Relaxed structures from a DFT study of interstitial Mg in GeSi3 (P-4m2)

They can include metastable forms and reference structures, such as a clean host or a free molecule. Learned potentials proposed many of the starting structures, and made any amorphous part.

A periodic cell (Ge12MgSi36, charge +2), relaxed in r2SCAN:
49
Lattice="-3.8855 -7.7711 -5.4926 3.8855 -7.7711 5.4926 -7.7711 3.8855 5.4926" pbc="T T T"
Si -1.941 -9.712 -2.736
Si -5.928 -5.833 -2.669
Si -1.948 -5.828 -2.688
Si -1.964 -11.664 -1.422
Si -5.826 -7.797 -1.387
Si -1.94 -7.79 -1.39
Si -5.809 -3.86 -1.403
Si -1.938 -3.865 -1.396
Ge -0.043 -11.623 0.003
Ge -7.76 -7.776 0.012
Ge -3.884 -7.769 0.004
Ge -0.002 -7.764 0.01
Ge -7.741 -3.909 0.004
Ge -3.877 -3.887 0.008
Ge -0.005 -3.889 0.013
Ge -0.041 -0.032 0.007
Si -3.867 -9.714 1.385
Si 0.006 -9.696 1.409
Si -7.789 -5.841 1.403
Si -3.856 -5.83 1.386
Si -0.007 -5.829 1.403
Si 0.01 -1.96 1.417
Si -3.855 -1.946 1.391
Si -0.116 -13.597 1.492
Si -7.664 -1.941 1.498
Si -5.83 -9.71 2.691
Si -1.942 -9.713 2.737
Si 1.931 -5.827 2.741
Si -5.817 -5.738 2.681
Si -1.932 -1.945 2.75
Si 1.94 -9.713 2.752
Si -1.938 -5.824 2.753
Si -5.728 -1.945 2.815
Si -5.834 -11.754 3.997
Si -5.835 -7.67 3.997
Si -1.92 -7.777 4.064
Si 1.925 -7.763 4.066
Si -5.821 -3.887 4.122
Si -1.936 -3.885 4.079
Si -5.825 -0.003 4.122
Mg -5.831 -9.713 5.495
Ge 0.002 -7.783 5.492
Ge -3.847 -7.749 5.484
Ge -3.863 -3.882 5.494
Ge -0.006 -3.878 5.488
Si -3.912 -5.818 6.887
Si -0.003 -5.83 6.858
Si -3.912 -1.947 6.89
Si -1.947 -5.917 8.178

A periodic cell (Ge12MgSi36, charge +2), relaxed in r2SCAN:
49
Lattice="-3.8855 -7.7711 -5.4926 3.8855 -7.7711 5.4926 -7.7711 3.8855 5.4926" pbc="T T T"
Si -5.841 -5.856 -2.752
Si -1.935 -9.817 -2.655
Si -1.937 -5.734 -2.656
Si -5.71 -3.881 -1.492
Si -5.827 -7.775 -1.396
Si -1.953 -11.749 -1.339
Si -1.939 -7.776 -1.348
Si -1.933 -3.798 -1.343
Ge -7.629 -3.89 -0.096
Ge -3.904 -7.776 0.018
Ge -3.878 -3.888 0.04
Mg -9.702 -3.89 1.349
Si -0.021 -13.58 1.4
Si -3.886 -9.721 1.4
Si -0.008 -9.711 1.387
Si -7.735 -5.864 1.402
Si -3.879 -5.841 1.408
Si -0.02 -5.832 1.399
Si -0.028 -1.965 1.415
Si -7.736 -1.916 1.4
Si -3.886 -1.936 1.406
Si -5.828 -9.699 2.735
Si -1.942 -9.686 2.727
Si -5.81 -5.824 2.761
Si -1.947 -5.83 2.754
Si -5.812 -1.951 2.767
Si -1.96 -1.939 2.768
Si -5.823 -11.659 4.033
Si 1.827 -7.772 4.01
Si -5.826 -7.774 4.077
Si -1.953 -7.769 4.086
Si -5.813 -3.889 4.089
Si -1.947 -3.891 4.079
Si -5.82 -0.003 4.083
Ge 3.755 -7.775 5.395
Ge -7.749 -7.762 5.492
Ge -3.895 -7.76 5.483
Ge -0.034 -7.772 5.509
Ge -7.738 -3.882 5.497
Ge -3.877 -3.887 5.491
Ge -0.032 -3.885 5.508
Ge -7.738 -0.009 5.503
Ge -3.888 -0.02 5.489
Si -3.878 -5.826 6.882
Si -0.007 -5.827 6.888
Si -3.88 -1.954 6.886
Si -5.83 -5.831 8.201
Si -1.944 -5.849 8.231
Si -5.834 -1.941 8.202

A periodic cell (Ge12MgSi36, charge +2), relaxed in r2SCAN:
49
Lattice="-3.8855 -7.7711 -5.4926 3.8855 -7.7711 5.4926 -7.7711 3.8855 5.4926" pbc="T T T"
Mg -3.89 -7.769 -2.741
Si -5.863 -5.801 -2.747
Si -1.963 -11.665 -1.411
Si -5.823 -3.873 -1.402
Si -1.973 -3.881 -1.42
Si -5.965 -7.77 -1.317
Si -1.814 -7.768 -1.312
Ge -3.884 -11.66 0.008
Ge -7.77 -3.882 -0.011
Ge -3.889 -3.882 0.002
Ge -3.89 -7.773 0.056
Si -0.01 -13.48 1.307
Si -0.004 -2.058 1.307
Si -3.883 -9.738 1.411
Si 0.005 -9.719 1.439
Si -7.756 -5.799 1.404
Si -3.88 -5.807 1.404
Si 0.003 -5.831 1.438
Si -7.755 -1.95 1.38
Si -3.897 -1.938 1.381
Si -5.825 -9.713 2.747
Si -9.692 -5.844 2.746
Si -5.818 -5.832 2.746
Si -5.825 -1.955 2.738
Si -1.974 -1.967 2.748
Si -9.687 -1.928 2.734
Si -1.948 -9.708 2.754
Si -1.948 -5.834 2.755
Si -5.828 -0.002 4.043
Si -5.808 -11.658 4.069
Si -5.79 -7.774 4.068
Si -1.947 -7.773 4.088
Si 1.913 -7.778 4.08
Si -5.79 -3.89 4.07
Si -1.929 -3.899 4.093
Ge -7.757 -7.666 5.414
Ge -7.776 -0.105 5.419
Ge -3.878 -7.77 5.5
Ge -0.012 -7.773 5.49
Ge -3.869 -3.891 5.491
Ge -7.65 -3.89 5.568
Ge -4.003 -0.006 5.581
Si -3.88 -5.83 6.882
Si -0.016 -5.838 6.877
Si -3.883 -1.976 6.911
Si -5.807 -5.828 8.237
Si -1.948 -5.821 8.228
Si -5.818 -1.948 8.25
Ge -3.888 -3.882 10.928

A periodic cell (Ge24MgSi72, charge +2), relaxed in r2SCAN:
97
Lattice="7.7711 0 -10.9852 3.8855 11.6566 -5.4926 7.7711 3.8855 10.9852" pbc="T T T"
Si 9.717 7.794 -12.379
Si 9.708 11.638 -12.37
Si 13.599 11.634 -12.372
Ge 11.661 7.777 -10.986
Ge 11.653 11.657 -10.979
Si 7.77 5.847 -9.569
Si 11.65 5.853 -9.563
Si 7.789 9.707 -9.6
Si 11.658 9.713 -9.581
Si 15.536 13.599 -9.579
Si 7.661 1.943 -9.5
Si 9.712 1.945 -8.182
Si 9.708 5.836 -8.233
Si 9.716 9.709 -8.239
Si 13.598 9.715 -8.239
Si 5.828 11.55 -6.978
Si 5.823 3.901 -6.879
Si 9.712 3.909 -6.879
Si 5.828 7.747 -6.886
Si 9.717 7.775 -6.891
Si 13.592 7.774 -6.9
Si 9.736 11.662 -6.914
Si 13.594 11.658 -6.904
Ge 7.766 3.884 -5.485
Ge 11.657 3.883 -5.483
Ge 7.774 7.765 -5.495
Ge 11.658 7.772 -5.493
Ge 7.813 11.614 -5.491
Ge 11.662 11.65 -5.492
Ge 15.532 11.661 -5.503
Ge 19.381 15.503 -5.497
Si 3.903 1.944 -4.102
Si 7.779 1.942 -4.091
Si 3.903 5.832 -4.109
Si 7.771 5.828 -4.089
Si 11.643 5.831 -4.095
Si 3.887 9.693 -4.075
Si 7.767 9.688 -4.071
Si 11.655 9.709 -4.093
Si 15.519 9.717 -4.112
Si 11.679 13.6 -4.108
Si 15.537 13.594 -4.095
Si 5.834 1.946 -2.755
Si 13.586 5.83 -2.756
Si 17.482 9.804 -2.814
Si 17.475 13.606 -2.754
Si 9.712 1.945 -2.744
Si 5.83 5.836 -2.749
Si 9.71 5.83 -2.746
Si 5.825 9.707 -2.74
Si 9.719 9.708 -2.748
Si 13.594 9.722 -2.75
Si 9.806 13.598 -2.68
Si 13.603 13.6 -2.748
Si 1.943 3.995 -1.482
Si 5.852 3.885 -1.421
Si 9.711 3.887 -1.409
Si 13.568 3.889 -1.424
Si 5.833 7.767 -1.397
Si 9.708 7.769 -1.405
Si 13.567 7.77 -1.424
Si 9.712 11.632 -1.388
Si 13.593 11.659 -1.408
Mg 1.943 1.942 0.002
Ge 3.928 3.929 0.003
Ge 7.777 3.895 0.002
Ge 11.645 3.879 0.002
Ge 7.773 7.773 0.002
Ge 11.644 7.774 0.002
Ge 15.494 7.809 -0.005
Ge 11.658 11.645 -0.001
Ge 7.771 11.658 0.011
Ge 15.536 11.653 -0.014
Si 7.765 5.833 1.401
Si 11.625 5.826 1.389
Si 7.765 9.711 1.402
Si 11.648 9.71 1.404
Si 11.633 13.592 1.385
Si 3.993 1.943 1.487
Si 5.831 5.833 2.746
Si 9.699 5.829 2.748
Si 9.706 9.714 2.743
Si 13.588 9.706 2.741
Si 13.597 13.509 2.681
Si 9.708 13.592 2.746
Si 13.504 5.826 2.809
Si 5.828 3.907 4.106
Si 9.71 3.886 4.082
Si 9.705 7.773 4.082
Si 9.703 11.652 4.085
Ge 7.778 3.884 5.492
Ge 11.641 3.883 5.491
Ge 7.766 7.773 5.481
Ge 11.64 7.773 5.487
Ge 11.646 11.66 5.479
Si 7.746 5.831 6.881
Si 9.709 5.83 8.186

A periodic cell (Ge12MgSi36, charge +2), relaxed in HSE06:
49
Lattice="-3.8855 -7.7711 -5.4926 3.8855 -7.7711 5.4926 -7.7711 3.8855 5.4926" pbc="T T T"
Si -1.941 -9.712 -2.737
Si -5.915 -5.834 -2.678
Si -1.944 -5.826 -2.684
Si -1.965 -11.665 -1.419
Si -5.829 -7.794 -1.386
Si -1.942 -7.79 -1.387
Si -5.809 -3.863 -1.403
Si -1.939 -3.863 -1.391
Ge -0.044 -11.619 0.002
Ge -7.763 -7.776 0.013
Ge -3.887 -7.767 0.005
Ge -0.001 -7.762 0.007
Ge -7.737 -3.913 0.005
Ge -3.878 -3.885 0.008
Ge -0.002 -3.891 0.011
Ge -0.042 -0.036 0.005
Si -3.866 -9.715 1.382
Si 0.005 -9.693 1.407
Si -7.786 -5.843 1.404
Si -3.86 -5.828 1.385
Si -0.004 -5.829 1.401
Si 0.01 -1.962 1.414
Si -3.856 -1.944 1.39
Si -0.106 -13.598 1.482
Si -7.668 -1.941 1.487
Si -5.831 -9.712 2.686
Si -1.943 -9.712 2.738
Si 1.939 -9.713 2.75
Si -1.938 -5.823 2.75
Si 1.933 -5.829 2.743
Si -5.817 -5.745 2.69
Si -5.736 -1.942 2.809
Si -1.933 -1.945 2.75
Si -5.831 -11.748 4.006
Si -5.833 -7.677 4.003
Si -1.921 -7.775 4.067
Si 1.924 -7.765 4.07
Si -5.822 -3.884 4.119
Si -1.939 -3.886 4.083
Si -5.824 -0.002 4.121
Mg -5.83 -9.712 5.496
Ge 0.001 -7.78 5.493
Ge -3.848 -7.743 5.485
Ge -3.868 -3.886 5.493
Ge -0.007 -3.882 5.489
Si -3.909 -5.817 6.888
Si -0.004 -5.831 6.862
Si -3.913 -1.95 6.884
Si -1.947 -5.91 8.185

A periodic cell (Ge12MgSi36, charge +1, net moment 1 μB), relaxed in HSE06:
49
Lattice="-3.8855 -7.7711 -5.4926 3.8855 -7.7711 5.4926 -7.7711 3.8855 5.4926" pbc="T T T"
Si -1.939 -9.712 -2.738
Si -5.909 -5.839 -2.679
Si -1.945 -5.829 -2.687
Si -1.963 -11.662 -1.419
Si -5.836 -7.799 -1.38
Si -1.939 -7.785 -1.388
Si -5.815 -3.864 -1.409
Si -1.936 -3.865 -1.397
Ge -0.038 -11.618 0
Ge -7.767 -7.776 0.026
Ge -3.887 -7.766 0.01
Ge 0.004 -7.757 0.009
Ge -7.742 -3.914 0.007
Ge -3.878 -3.885 0
Ge 0.002 -3.895 0.011
Ge -0.026 -0.043 0
Si -3.888 -9.717 1.387
Si 0.001 -9.691 1.405
Si -7.774 -5.837 1.407
Si -3.858 -5.819 1.382
Si -0.002 -5.829 1.403
Si 0.005 -1.968 1.412
Si -3.866 -1.944 1.389
Si -0.101 -13.596 1.473
Si -7.673 -1.945 1.476
Si -5.837 -9.713 2.72
Si -1.953 -9.711 2.736
Si 1.94 -5.828 2.747
Si -5.806 -5.716 2.698
Si -1.939 -5.823 2.754
Si -5.747 -1.941 2.812
Si -1.939 -1.946 2.754
Si -5.819 -11.757 3.986
Si -5.84 -7.666 3.983
Si -1.927 -7.774 4.067
Si 1.932 -7.771 4.069
Si -5.819 -3.874 4.115
Si -1.945 -3.885 4.088
Si -5.821 -0.01 4.118
Mg -5.83 -9.711 5.482
Ge 0.003 -7.779 5.488
Ge -3.859 -7.737 5.484
Ge -3.873 -3.887 5.503
Ge -0.009 -3.885 5.495
Si -3.9 -5.821 6.884
Si -0.006 -5.837 6.867
Si -3.901 -1.947 6.891
Si -1.948 -5.934 8.195
Si -5.826 -5.827 8.239

A periodic cell (Ge12MgSi36, charge +2), relaxed in DD-RSH-CAM:
49
Lattice="-3.8855 -7.7711 -5.4926 3.8855 -7.7711 5.4926 -7.7711 3.8855 5.4926" pbc="T T T"
Si -1.941 -9.712 -2.736
Si -5.928 -5.833 -2.669
Si -1.948 -5.828 -2.688
Si -1.964 -11.664 -1.422
Si -5.826 -7.797 -1.387
Si -1.94 -7.79 -1.39
Si -5.809 -3.86 -1.403
Si -1.938 -3.865 -1.396
Ge -0.043 -11.623 0.003
Ge -7.76 -7.776 0.012
Ge -3.884 -7.769 0.004
Ge -0.002 -7.764 0.01
Ge -7.741 -3.909 0.004
Ge -3.877 -3.887 0.008
Ge -0.005 -3.889 0.013
Ge -0.041 -0.032 0.007
Si -3.867 -9.714 1.385
Si 0.006 -9.696 1.409
Si -7.789 -5.841 1.403
Si -3.856 -5.83 1.386
Si -0.007 -5.829 1.403
Si 0.01 -1.96 1.417
Si -3.855 -1.946 1.391
Si -0.116 -13.597 1.492
Si -7.664 -1.941 1.498
Si -5.83 -9.71 2.691
Si -1.942 -9.713 2.737
Si 1.931 -5.827 2.741
Si -5.817 -5.738 2.681
Si -1.932 -1.945 2.75
Si 1.94 -9.713 2.752
Si -1.938 -5.824 2.753
Si -5.728 -1.945 2.815
Si -5.834 -11.754 3.997
Si -5.835 -7.67 3.997
Si -1.92 -7.777 4.064
Si 1.925 -7.763 4.066
Si -5.821 -3.887 4.122
Si -1.936 -3.885 4.079
Si -5.825 -0.003 4.122
Mg -5.831 -9.713 5.495
Ge 0.002 -7.783 5.492
Ge -3.847 -7.749 5.484
Ge -3.863 -3.882 5.494
Ge -0.006 -3.878 5.488
Si -3.912 -5.818 6.887
Si -0.003 -5.83 6.858
Si -3.912 -1.947 6.89
Si -1.947 -5.917 8.178

A periodic cell (Ge12MgSi36, charge +1, net moment 1 μB), relaxed in DD-RSH-CAM:
49
Lattice="-3.8855 -7.7711 -5.4926 3.8855 -7.7711 5.4926 -7.7711 3.8855 5.4926" pbc="T T T"
Si -1.94 -9.712 -2.737
Si -5.909 -5.838 -2.677
Si -1.946 -5.829 -2.689
Si -1.963 -11.661 -1.425
Si -5.834 -7.8 -1.387
Si -1.94 -7.785 -1.395
Si -5.814 -3.862 -1.415
Si -1.936 -3.866 -1.404
Ge -0.038 -11.618 0.001
Ge -7.766 -7.776 0.026
Ge -3.887 -7.766 0.009
Ge 0.002 -7.757 0.009
Ge -7.74 -3.914 0.007
Ge -3.877 -3.887 0
Ge 0 -3.895 0.012
Ge -0.028 -0.042 0.001
Si -3.889 -9.716 1.392
Si 0.001 -9.691 1.41
Si -7.775 -5.838 1.412
Si -3.856 -5.821 1.387
Si -0.003 -5.829 1.408
Si 0.005 -1.967 1.417
Si -3.866 -1.944 1.393
Si -0.102 -13.596 1.477
Si -7.673 -1.945 1.481
Si -5.838 -9.712 2.721
Si -1.954 -9.711 2.735
Si 1.944 -9.713 2.747
Si 1.939 -5.827 2.747
Si -5.806 -5.718 2.698
Si -1.938 -5.823 2.755
Si -5.746 -1.941 2.813
Si -1.94 -1.947 2.753
Si -5.821 -11.756 3.983
Si -5.839 -7.667 3.982
Si -1.927 -7.775 4.061
Si 1.931 -7.77 4.063
Si -5.82 -3.875 4.111
Si -1.943 -3.884 4.082
Si -5.821 -0.01 4.114
Mg -5.83 -9.711 5.483
Ge 0.003 -7.779 5.489
Ge -3.856 -7.738 5.485
Ge -3.872 -3.886 5.503
Ge -0.008 -3.884 5.495
Si -3.901 -5.821 6.89
Si -0.003 -5.836 6.87
Si -3.902 -1.947 6.896
Si -1.946 -5.934 8.194
